Relaxed structures: amorphous Ge40Ga5Te34.1Se20.9

A learned potential made each cell by melting and quenching, and set its density. DFT then relaxed only the atoms.

A cell of the glass (Ga4Ge32Se17Te27), relaxed in r2SCAN-D3:
80
Lattice="13.4172 0 0 0 13.4172 0 0 0 13.4172" pbc="T T T"
Se 8.263 9.256 0.162
Ge 0.63 5.749 0.32
Se 4.645 10.456 0.441
Ge 2.198 11.258 0.499
Se 2.573 0.364 0.689
Ge 10.356 8.038 0.697
Se 6.374 3.526 0.788
Ge 0.304 1.488 0.911
Te 2.755 4.486 1.12
Se 9.594 5.563 1.112
Te 5.938 7.19 2.238
Se 8.822 12.388 2.304
Ge 7.856 10.067 2.401
Te 12.91 6.572 2.509
Te 5.467 13.387 2.629
Se 12.942 0.187 2.847
Ge 6.63 4.77 2.899
Ge 5.251 10.676 2.919
Ge 11.005 11.41 3.116
Ge 2.739 0.146 3.203
Te 9.544 2.562 3.198
Te 2.388 10.827 3.194
Ge 9.033 5.239 3.563
Te 9.815 8.959 3.745
Te 0.128 4.21 3.853
Se 4.966 3.685 4.213
Ge 11.924 1.903 4.344
Ge 5.018 8.385 4.363
Ge 6.126 1.565 4.687
Te 2.895 6.782 4.76
Te 13.147 9.471 5.325
Se 11.098 12.491 5.342
Ge 8.551 1.302 5.374
Se 7.272 11.473 5.938
Ge 0.383 5.525 6.238
Te 6.556 7.376 6.367
Te 4.34 0.9 6.496
Se 3.447 10.176 6.452
Ge 4.442 5.525 6.743
Ge 1.744 8.305 6.693
Ga 9.497 11.631 6.89
Te 8.134 3.208 7.237
Te 1.544 3.335 7.212
Te 11.324 5.879 7.245
Ge 12.695 1.935 7.262
Ge 11.802 8.447 7.273
Ge 6.147 12.812 7.541
Se 9.631 9.321 7.72
Ge 4.948 8.94 7.807
Te 0.226 12.899 8.254
Ge 7.666 1.03 8.608
Te 9.854 13.151 9.036
Ge 2.701 0.371 9.137
Te 3.658 7.09 9.088
Ge 5.56 10.949 9.061
Te 13.14 9.266 9.425
Se 11.937 2.834 9.58
Ge 6.311 5.718 9.668
Te 4.66 3.554 10.276
Ge 0.609 4.099 10.3
Ge 10.578 9.963 10.275
Ge 12.984 0.809 10.48
Te 3.369 11.379 10.486
Ge 12.836 6.778 10.612
Ge 6.804 2.011 10.699
Te 8.569 3.985 10.83
Se 7.133 10.573 10.754
Se 1.755 1.653 11.066
Te 10.221 7.407 11.278
Ga 5.555 11.851 12.035
Te 5.926 6.858 12.151
Se 0.908 7.661 12.398
Se 6.181 0.686 12.604
Te 12.426 4.148 12.561
Ge 12.159 0.205 12.768
Ga 4.596 4.651 12.773
Te 9.93 1.392 13.018
Ga 7.779 5.135 13.026
Te 11.605 11.078 13.028
Ge 9.051 12.213 13.143

A cell of the glass (Ga4Ge33Se17Te28), relaxed in r2SCAN-D3:
82
Lattice="13.5303 0 0 0 13.5303 0 0 0 13.5303" pbc="T T T"
Ge 5.271 12.411 0.122
Te 7.357 0.541 0.471
Te 5.259 8.704 0.592
Te 0.256 11.805 0.631
Ge 11.774 5.616 1.343
Se 6.701 5.249 1.469
Ga 11.306 1.41 1.583
Se 0.123 1.691 1.631
Te 3.125 3.57 1.95
Ge 4.951 10.82 1.995
Ge 5.762 2.97 2.118
Ge 4.592 6.554 2.134
Te 9.037 7.825 2.335
Te 10.109 3.681 2.384
Se 10.46 13.027 2.778
Ge 8.157 13.446 2.899
Ge 0.597 10.465 3.004
Se 3.282 0.279 3.162
Ge 11.661 7.479 3.166
Ge 2.963 11.437 3.362
Ga 0.984 0.785 3.629
Te 7.115 11.114 3.639
Ge 7.754 5.762 3.717
Te 1.463 7.038 3.704
Ge 9.751 9.822 4.025
Ge 2.12 4.497 4.126
Te 5.739 7.694 4.369
Se 6.207 3.141 4.53
Se 13.3 12.376 4.456
Ga 11.309 3.55 4.705
Ge 7.729 1.366 4.904
Te 0.355 2.859 5.299
Te 11.126 6.055 5.472
Ge 3.444 7.221 5.608
Te 3.551 11.32 5.914
Se 3.47 4.839 6.058
Se 8.798 8.825 6.073
Te 13.02 9.159 6.125
Te 9.924 1.988 6.212
Ge 6.327 11.254 6.37
Ge 0.097 6.496 6.486
Se 6.841 0.123 6.704
Se 10.847 11.875 6.922
Ge 13.377 11.816 6.999
Ge 10.682 9.543 7.315
Ge 2.908 9.019 7.359
Te 6.389 4.417 8.026
Te 5.396 8.517 8.372
Ge 0.373 1.504 8.525
Te 3.111 1.245 8.661
Ge 8.145 2.576 8.992
Ge 8.592 6.548 8.972
Ge 2.798 4.387 9.216
Se 1.882 6.953 9.23
Ge 12.999 5.997 9.316
Ge 8.173 10.892 9.321
Te 10.254 4.384 9.56
Te 10.647 8.547 9.677
Se 0.469 3.696 9.864
Se 2.418 10.754 9.906
Se 6.235 12.601 9.854
Te 9.957 12.897 9.878
Ge 12.207 11.361 10.374
Ga 6.119 4.795 10.566
Ge 4.352 9.462 10.577
Ge 2.612 13.065 10.57
Te 0.104 0.171 10.981
Se 7.593 6.545 11.306
Ge 2.981 7.459 11.341
Se 7.162 2.788 11.417
Ge 5.886 11.128 11.636
Te 3.803 4.951 11.844
Ge 12.942 6.366 11.871
Te 8.192 10.032 11.927
Ge 9.085 4.42 12.101
Ge 9.603 12.862 12.518
Te 10.823 1.688 12.602
Te 1.079 8.109 12.927
Te 3.207 0.283 13.032
Se 10.913 6.96 13.029
Te 11.449 10.863 13.076
Te 13.436 4.264 13.335

A cell of the glass (Ga4Ge32Se17Te28), relaxed in r2SCAN-D3:
81
Lattice="13.4839 0 0 0 13.4839 0 0 0 13.4839" pbc="T T T"
Ge 5.061 7.41 0.019
Ge 9.166 0.95 0.109
Te 9.801 7.611 0.217
Ge 10.841 4.241 0.389
Te 11.198 11.791 0.402
Se 11.517 1.726 0.499
Se 1.791 2.221 0.552
Ge 11.816 9.261 0.818
Se 4.056 9.842 0.777
Te 5.775 1.533 1.115
Ge 1.742 10.72 1.482
Ge 5.616 4.124 1.75
Te 13.114 5.372 1.71
Te 7.443 11.595 1.796
Ge 0.782 0.54 2.107
Ge 1.451 3.637 2.411
Te 9.003 3.982 2.507
Te 6.291 7.201 2.521
Ge 7.921 0.73 2.575
Ge 8.777 8.694 2.561
Te 3.154 12.916 2.916
Ge 12.443 11.871 3.036
Ge 4.737 9.326 3.052
Se 11.712 9.411 3.192
Te 3.619 4.478 3.518
Ge 9.544 6.327 3.663
Se 2.513 8.473 3.731
Se 10.596 13.44 3.792
Ge 11.397 2.896 3.944
Ge 5.765 11.538 3.941
Se 0.603 2.089 4.092
Te 12.035 5.737 4.695
Te 6.447 0.956 4.999
Ga 2.365 12.48 5.347
Te 7.819 10.44 5.43
Se 0.115 11.589 5.582
Ge 2.974 8.879 5.99
Te 8.245 6.149 6.085
Ge 10.332 0.218 6.162
Se 10.539 2.568 6.277
Se 3.965 10.966 6.319
Ge 7.921 12.886 6.435
Te 2.865 1.222 6.73
Te 4.868 7.232 6.787
Ge 10.702 6.326 6.932
Ge 12.442 12.8 7.312
Se 1.216 7.776 7.381
Se 10.801 8.667 7.389
Ge 7.178 8.565 7.652
Ge 0.403 1.406 7.896
Se 13.308 3.885 8.19
Te 7.608 2.914 8.344
Se 6.473 12.552 8.331
Ga 3.09 6.896 8.77
Ga 12.717 8.649 8.788
Te 3.302 4.323 9.024
Ge 11.242 5.069 9.025
Ga 3.412 0.301 9.212
Ge 5.193 9.943 9.522
Te 12.772 11.206 9.643
Se 3.126 11.41 9.563
Ge 7.168 0.792 9.847
Te 10.973 1.14 9.873
Ge 9.615 3.373 10.011
Te 7.371 6.562 10.031
Se 1.22 1.176 10.173
Te 9.331 10.86 10.397
Ge 1.036 3.804 10.462
Te 12.61 6.68 10.616
Ge 5.7 4.1 10.684
Te 3.529 8.212 10.973
Te 4.92 1.222 11.119
Ge 9.097 13.38 11.203
Ge 1.44 10.435 11.368
Te 6.792 10.6 11.646
Ge 7.251 7.931 12.242
Te 8.27 3.258 12.298
Ge 12.866 13.384 12.407
Te 4.214 4.877 13.048
Se 1.79 12.312 12.962
Te 0.586 8.432 13.346

A cell of the glass (Ga4Ge32Se17Te27), relaxed in r2SCAN-D3:
80
Lattice="13.4172 0 0 0 13.4172 0 0 0 13.4172" pbc="T T T"
Se 6.372 1.964 0.19
Te 4.038 12.415 0.216
Te 8.189 5.785 0.348
Ge 10 2.207 0.471
Te 12.093 3.861 0.797
Te 8.201 11.125 0.788
Ga 5.663 10.492 1.004
Te 0.46 13.203 1.011
Ge 5.884 6.836 1.106
Se 4.272 5.102 1.295
Ge 7.932 3.272 1.426
Ge 11.337 12.143 1.427
Te 1.486 9.506 1.466
Te 10.805 7.556 2.052
Ge 12.964 1.912 2.318
Ge 8.858 9.323 2.527
Ge 2.329 11.781 2.552
Se 0.69 6.259 2.706
Te 10.639 0.991 3.069
Ge 6.783 8.051 3.104
Ge 13.066 8.587 3.172
Se 7.279 0.514 3.58
Ge 4.738 0.877 3.646
Te 5.243 10.078 3.613
Ge 12.003 10.856 3.577
Te 1.185 2.535 4.242
Ge 7.552 3.064 4.208
Se 5 3.31 4.393
Ge 0.184 4.924 4.605
Se 7.409 6.368 4.689
Te 10.979 4.413 4.817
Te 3.672 7.076 4.781
Te 9.668 10.453 4.798
Te 0.452 11.93 5.096
Ge 9.981 7.031 5.292
Ge 6.937 12.383 5.546
Se 13.089 8.038 5.791
Ge 1.575 6.424 6.108
Se 4.636 13.41 6.081
Te 10.987 0.827 6.519
Ge 5.564 6.312 6.624
Ga 5.083 2.336 6.679
Ge 0.59 10.012 6.953
Ge 8.324 0.505 7.09
Te 7.521 3.022 7.406
Te 6.046 8.853 7.422
Ge 10.671 3.55 7.502
Te 9.535 6.5 7.953
Se 3.28 3.099 8.089
Ge 2.877 9.204 8.101
Te 13.127 4.226 8.331
Se 2.137 6.848 8.382
Te 11.758 10.342 8.464
Ge 8.628 9.04 8.576
Ge 10.982 12.939 8.785
Ge 12.191 6.767 8.886
Se 8.673 12.7 9.216
Se 2.494 13.053 9.596
Ge 3.733 1.645 9.9
Se 5.927 0.844 10.053
Ge 5.52 8.451 10.279
Se 5.69 10.952 10.349
Te 5.72 4.967 10.634
Te 1.844 9.657 10.781
Ga 12.9 10.997 10.86
Te 12.326 0.295 10.972
Ge 8.353 5.896 11.002
Se 7.971 8.403 10.961
Se 9.33 2.718 11.086
Ge 3.596 11.597 11.132
Ga 6.909 2.604 11.377
Ge 13.218 3.913 11.381
Te 11.365 6.065 11.486
Te 1.492 6.015 11.764
Ge 9.736 0.379 12.055
Te 2.742 2.35 12.215
Ge 3.706 4.787 12.389
Te 11.168 9.964 12.413
Ge 12.613 7.858 13.243
Se 4.944 8.517 13.185

A cell of the glass (Ga4Ge32Se16Te27), relaxed in r2SCAN-D3:
79
Lattice="13.3591 0 0 0 13.3591 0 0 0 13.3591" pbc="T T T"
Ga 6.698 2.077 0.013
Ge 0.18 4.935 0.148
Te 9.694 10.322 0.117
Te 1.581 8.293 0.569
Te 8.545 0.81 1.364
Te 12.628 2.745 1.516
Ge 3.365 3.239 1.591
Se 5.726 3.439 1.78
Ge 9.142 5.299 1.897
Te 11.256 7.128 1.863
Ge 4.618 13.345 1.917
Se 13.098 11.271 2.221
Te 7.167 7.314 2.288
Te 4.101 10.812 2.299
Se 2.645 1.158 2.502
Se 2.297 5.031 2.724
Ge 9.33 9.039 2.657
Ge 1.492 9.747 2.926
Ge 6.722 0.543 3.257
Ge 12.414 4.341 3.756
Se 7.296 11.698 4.253
Te 9.839 4.363 4.444
Ga 12.35 11.634 4.427
Te 10.864 0.462 4.5
Te 0.251 6.736 5.022
Ge 6.716 2.358 5.106
Ge 2.792 5.691 5.095
Te 0.347 2.412 5.198
Se 3.932 8.916 5.511
Se 11.417 9.798 5.699
Ge 4.184 11.708 5.68
Ge 8.819 12.755 5.736
Te 6.574 6 5.833
Ge 8.749 7.742 5.775
Te 1.337 11.974 5.787
Te 4.208 1.497 5.862
Ge 1.472 9.197 5.892
Ge 2.173 3.564 6.885
Ge 12.068 5.011 6.868
Ge 12.376 0.859 6.973
Se 7.776 1.05 7.017
Ge 9.86 10.974 7.047
Te 7.773 9.514 7.621
Ge 8.226 4.931 7.816
Te 10.278 6.812 7.85
Ge 4.985 6.301 8.013
Ge 4.296 8.882 7.987
Te 10.944 2.779 8.324
Se 4.405 11.581 8.325
Ge 4.719 1.029 8.486
Te 1.891 1.332 8.564
Te 0.832 5.293 8.641
Te 1.657 8.788 8.675
Se 4.796 3.8 8.806
Ge 1.883 11.523 8.858
Se 11.007 11.478 9.112
Se 6.993 6.473 9.484
Ge 9.877 0.335 9.998
Ge 12.971 3.318 9.995
Ge 9.125 10.038 10.309
Te 7.541 12.25 10.484
Ge 6.004 4.625 10.718
Te 12.347 8.169 10.977
Ge 0.917 1.467 11.2
Se 7.617 3.031 11.347
Se 11.782 4.607 11.647
Te 2.07 11.577 11.742
Te 5.686 9.375 11.853
Se 8.866 6.47 12.068
Te 11.466 0.432 12.161
Te 2.397 3.577 12.435
Se 4.928 5.795 12.43
Te 4.865 0.312 12.689
Ge 13.223 10.126 12.7
Ge 10.528 7.969 12.792
Ga 6.798 7.256 13.039
Ge 6.966 11.607 13.041
Ge 10.511 2.864 13.087
Ga 3.48 9.921 13.172

A cell of the glass (Ga4Ge32Se17Te27), relaxed in r2SCAN-D3:
80
Lattice="13.4172 0 0 0 13.4172 0 0 0 13.4172" pbc="T T T"
Te 11.923 3.359 0.129
Se 8.671 1.511 0.271
Ge 2.822 2.071 0.524
Te 8.112 5.284 0.727
Se 1.056 6.224 0.7
Se 6.194 12.673 0.777
Ge 8.43 11.39 0.96
Te 3.715 9.25 1.121
Ge 13.409 12.36 1.097
Ge 5.539 6.109 1.165
Se 7.9 9.114 1.402
Te 12.702 9.851 1.443
Ge 4.265 3.835 1.807
Se 11.582 0.262 1.882
Te 2.572 13.179 1.893
Ge 9.991 12.104 2.793
Te 6.369 2.759 3.032
Te 11.057 6.578 3.042
Ge 12.461 4.224 3.054
Ge 8.557 4.911 3.484
Te 2.495 4.444 3.622
Se 10.308 2.894 3.728
Ge 7.129 8.999 3.655
Te 5.894 6.737 3.848
Ge 3.41 8.981 3.934
Ge 13.13 9.174 4.054
Te 8.23 13.358 4.199
Se 5.396 10.66 4.301
Se 1.625 10.857 4.396
Se 0.067 0.859 4.749
Ge 11.001 10.721 4.672
Te 3.988 0.676 5.286
Ga 5.564 2.779 5.491
Te 9.017 9.078 5.459
Ge 1.919 2.506 5.605
Ge 11.452 6.72 5.794
Ge 10.847 3.498 5.98
Se 12.959 4.581 5.974
Ge 9.606 12.448 6.195
Te 4.04 4.671 6.405
Se 7.568 2.35 6.699
Se 9.533 5.331 6.678
Ga 1.574 10.536 6.802
Ga 5.663 10.588 6.828
Ge 13.218 0.349 6.982
Te 1.653 7.949 7.328
Te 10.764 1.247 7.551
Te 5.659 8.098 7.702
Se 12.978 11.49 7.658
Ge 3.917 0.541 7.932
Se 3.592 11.446 7.912
Te 7.617 12.026 7.999
Te 1.483 1.534 8.616
Ge 6.896 2.576 8.977
Te 5.163 4.5 9.014
Te 10.95 8.759 9.076
Ge 0.002 7.825 9.355
Ge 7.693 8.933 9.48
Ge 3.813 8.885 9.642
Ge 6.042 0.3 9.842
Te 0.063 5.291 10.066
Ge 10.018 6.097 10.251
Te 8.962 3.245 10.502
Se 7.625 6.774 10.691
Te 5.794 10.263 11.064
Ge 2.672 12.509 11.142
Se 0.76 9.233 11.238
Te 3.853 6.574 11.287
Te 3.933 1.402 11.579
Ge 11.552 9.301 11.817
Te 9.344 11.498 11.976
Te 0.106 13.255 12.008
Ge 7.511 0.084 12.143
Ge 0.802 2.45 12.354
Ge 6.033 7.824 12.475
Ge 7.19 3.192 12.646
Ge 12.795 5.602 12.59
Se 10.849 6.996 12.649
Ga 2.159 7.858 12.79
Ge 3.958 11.71 13.393
